Relaxed structures from a DFT study of HN(CH3)2 adsorbed on Cu(111)

They can include metastable forms and reference structures, such as a clean host or a free molecule. Learned potentials proposed many of the starting structures, and made any amorphous part.

A slab (C2Cu64H7N), relaxed in rev-vdW-DF2 with the first 32 atoms held:
74
Lattice="10.2041 0 0 -5.102 8.837 0 0 0 22.5" pbc="T T F"
Cu 1.276 0.736 6
Cu 3.826 0.736 6
Cu 6.378 0.736 6
Cu 8.929 0.736 6
Cu 0 2.946 6
Cu 2.551 2.946 6
Cu 5.102 2.946 6
Cu 7.653 2.946 6
Cu -1.276 5.155 6
Cu 1.275 5.155 6
Cu 3.826 5.155 6
Cu 6.378 5.155 6
Cu -2.551 7.364 6
Cu 0 7.364 6
Cu 2.551 7.364 6
Cu 5.102 7.364 6
Cu 0 0 8.083
Cu 2.551 0 8.083
Cu 5.102 0 8.083
Cu 7.653 0 8.083
Cu -1.276 2.209 8.083
Cu 1.275 2.209 8.083
Cu 3.826 2.209 8.083
Cu 6.378 2.209 8.083
Cu -2.551 4.418 8.083
Cu 0 4.418 8.083
Cu 2.551 4.418 8.083
Cu 5.102 4.418 8.083
Cu -3.827 6.628 8.083
Cu -1.276 6.628 8.083
Cu 1.276 6.628 8.083
Cu 3.826 6.628 8.083
Cu 2.519 1.491 10.139
Cu 5.068 1.494 10.148
Cu 7.619 1.493 10.143
Cu 3.794 3.704 10.14
Cu 6.343 3.705 10.14
Cu -2.587 5.91 10.141
Cu -0.035 5.911 10.143
Cu 2.522 5.91 10.14
Cu 5.07 5.911 10.147
Cu -3.861 8.118 10.14
Cu -1.31 8.12 10.148
Cu 1.242 8.12 10.149
Cu 3.796 8.117 10.14
Cu -0.033 1.515 10.181
Cu -1.288 3.689 10.187
Cu 1.223 3.69 10.181
Cu 1.252 0.74 12.184
Cu 8.876 0.739 12.176
Cu 3.789 0.758 12.215
Cu 6.332 0.759 12.21
Cu 2.537 2.964 12.182
Cu 5.061 2.971 12.213
Cu 7.588 2.969 12.186
Cu -1.327 5.2 12.19
Cu 1.247 5.201 12.174
Cu 3.789 5.178 12.209
Cu 6.335 5.18 12.21
Cu -2.593 7.387 12.214
Cu -0.042 7.393 12.211
Cu 2.512 7.388 12.212
Cu 5.063 7.386 12.211
Cu -0.043 2.972 12.409
H 0.904 2.283 14.643
N 0.076 2.886 14.552
H 9.011 1.207 14.777
H 1.277 4.615 14.768
H 8.228 2.789 15.028
H -0.467 4.864 15.038
C -1.06 2.209 15.209
C 0.371 4.174 15.209
H -0.897 2.122 16.299
H 0.517 4.045 16.297

A slab (C2Cu64H7N), relaxed in rev-vdW-DF2 with the first 32 atoms held:
74
Lattice="10.2041 0 0 -5.102 8.837 0 0 0 22.5" pbc="T T F"
Cu 1.276 0.736 6
Cu 3.826 0.736 6
Cu 6.378 0.736 6
Cu 8.929 0.736 6
Cu 0 2.946 6
Cu 2.551 2.946 6
Cu 5.102 2.946 6
Cu 7.653 2.946 6
Cu -1.276 5.155 6
Cu 1.275 5.155 6
Cu 3.826 5.155 6
Cu 6.378 5.155 6
Cu -2.551 7.364 6
Cu 0 7.364 6
Cu 2.551 7.364 6
Cu 5.102 7.364 6
Cu 0 0 8.083
Cu 2.551 0 8.083
Cu 5.102 0 8.083
Cu 7.653 0 8.083
Cu -1.276 2.209 8.083
Cu 1.275 2.209 8.083
Cu 3.826 2.209 8.083
Cu 6.378 2.209 8.083
Cu -2.551 4.418 8.083
Cu 0 4.418 8.083
Cu 2.551 4.418 8.083
Cu 5.102 4.418 8.083
Cu -3.827 6.628 8.083
Cu -1.276 6.628 8.083
Cu 1.276 6.628 8.083
Cu 3.826 6.628 8.083
Cu -0.03 1.491 10.141
Cu 2.516 1.491 10.146
Cu 5.065 1.49 10.138
Cu 7.621 1.492 10.141
Cu 1.243 3.699 10.143
Cu 3.791 3.698 10.138
Cu 6.344 3.7 10.148
Cu -2.584 5.911 10.149
Cu -0.034 5.908 10.142
Cu 5.07 5.91 10.139
Cu -3.859 8.122 10.14
Cu -1.309 8.121 10.14
Cu -1.309 3.701 10.151
Cu 2.515 5.934 10.184
Cu 1.261 8.107 10.183
Cu 3.772 8.109 10.181
Cu 1.236 0.758 12.212
Cu 3.784 0.759 12.202
Cu 6.33 0.785 12.178
Cu 8.898 0.78 12.183
Cu -0.04 2.967 12.217
Cu 2.51 2.965 12.207
Cu 5.06 2.966 12.211
Cu 7.612 2.971 12.215
Cu -1.321 5.175 12.216
Cu 1.218 5.16 12.189
Cu 3.803 5.157 12.175
Cu 6.341 5.175 12.21
Cu -2.593 7.388 12.213
Cu -0.067 7.378 12.183
Cu 5.087 7.384 12.182
Cu 2.507 7.381 12.409
N 2.61 7.476 14.552
H 3.393 8.134 14.648
H 6.332 0.229 14.777
H 3.928 5.836 14.777
H 2.204 5.463 15.032
H 0.552 7.434 15.013
C 2.99 6.21 15.21
C 1.427 8.072 15.205
H 3.117 6.348 16.3
H 1.575 8.164 16.296
